Relaxed crystal structures

Li3CoFe2O6 (C2/m), relaxed in r2SCAN+U:
{"group": "C2/m", "cell": {"a": 5.117, "b": 8.772, "c": 5.136, "beta": 109.65}, "sites": [["Li", "2a", 0, 0, 0], ["Li", "4g", 0, 0.3369, 0], ["Co", "2d", 0, 0.5, 0.5], ["Fe", "4h", 0, 0.1664, 0.5], ["O", "4i", 0.2433, 0, 0.7323], ["O", "8j", 0.2432, 0.3357, 0.7305]]}

Li2FeO3 (C2/m), relaxed in r2SCAN+U:
{"group": "C2/m", "cell": {"a": 4.849, "b": 8.523, "c": 4.947, "beta": 108.56}, "sites": [["Fe", "4g", 0, 0.1648, 0], ["Li", "2b", 0, 0.5, 0], ["Li", "2c", 0, 0, 0.5], ["Li", "4h", 0, 0.6614, 0.5], ["O", "4i", 0.2193, 0, 0.2263], ["O", "8j", 0.2597, 0.3229, 0.2229]]}

Li3Co2Fe2O8 (C2/m), relaxed in r2SCAN+U:
{"group": "C2/m", "cell": {"a": 9.809, "b": 5.713, "c": 5.749, "beta": 123.77}, "sites": [["Fe", "2a", 0, 0, 0], ["Fe", "2b", 0, 0.5, 0], ["Co", "4e", 0.25, 0.25, 0], ["Li", "2c", 0, 0, 0.5], ["Li", "4f", 0.25, 0.25, 0.5], ["O", "4i", 0.2327, 0, 0.209], ["O", "4i", 0.7443, 0, 0.2226], ["O", "8j", 0.987, 0.2334, 0.2163]]}

Li3Co2Fe2O8 (C2/m), relaxed in r2SCAN+U:
{"group": "C2/m", "cell": {"a": 9.927, "b": 5.731, "c": 5.715, "beta": 122.97}, "sites": [["Fe", "2a", 0, 0, 0], ["Fe", "2b", 0, 0.5, 0], ["Co", "4e", 0.25, 0.25, 0], ["Li", "2c", 0, 0, 0.5], ["Li", "4f", 0.25, 0.25, 0.5], ["O", "4i", 0.2429, 0, 0.2206], ["O", "4i", 0.741, 0, 0.2211], ["O", "8j", 0.983, 0.2346, 0.2138]]}

LiFeO2 (R-3m), relaxed in r2SCAN+U:
{"group": "R-3m", "cell": {"a": 2.847, "c": 14.075}, "sites": [["Li", "3a", 0, 0, 0], ["Fe", "3b", 0, 0, 0.5], ["O", "6c", 0, 0, 0.2406]]}

Li5Fe3O8 (C2/m), relaxed in r2SCAN+U:
{"group": "C2/m", "cell": {"a": 9.988, "b": 5.853, "c": 5.868, "beta": 125.99}, "sites": [["Fe", "2a", 0, 0, 0], ["Fe", "4e", 0.25, 0.25, 0], ["Li", "2b", 0, 0.5, 0], ["Li", "2c", 0, 0, 0.5], ["Li", "2d", 0, 0.5, 0.5], ["Li", "4f", 0.25, 0.25, 0.5], ["O", "4i", 0.2463, 0, 0.2532], ["O", "4i", 0.75, 0, 0.2165], ["O", "8j", 0.9779, 0.2433, 0.2206]]}

Li3Co2Fe2O8 (C2/m), relaxed in r2SCAN+U:
{"group": "C2/m", "cell": {"a": 9.776, "b": 5.659, "c": 5.659, "beta": 124.8}, "sites": [["Fe", "2a", 0, 0, 0], ["Fe", "2c", 0, 0, 0.5], ["Co", "4e", 0.25, 0.25, 0], ["Li", "2b", 0, 0.5, 0], ["Li", "4f", 0.25, 0.25, 0.5], ["O", "4i", 0.2353, 0, 0.2148], ["O", "4i", 0.7581, 0, 0.2388], ["O", "8j", 0.9896, 0.2254, 0.2312]]}

Li3Co2Fe2O8 (C2/m), relaxed in PBE+U:
{"group": "C2/m", "cell": {"a": 9.909, "b": 5.774, "c": 5.812, "beta": 123.51}, "sites": [["Fe", "2a", 0, 0, 0], ["Fe", "2b", 0, 0.5, 0], ["Co", "4e", 0.25, 0.25, 0], ["Li", "2c", 0, 0, 0.5], ["Li", "4f", 0.25, 0.25, 0.5], ["O", "4i", 0.232, 0, 0.2076], ["O", "4i", 0.7444, 0, 0.2219], ["O", "8j", 0.9861, 0.2336, 0.2154]]}
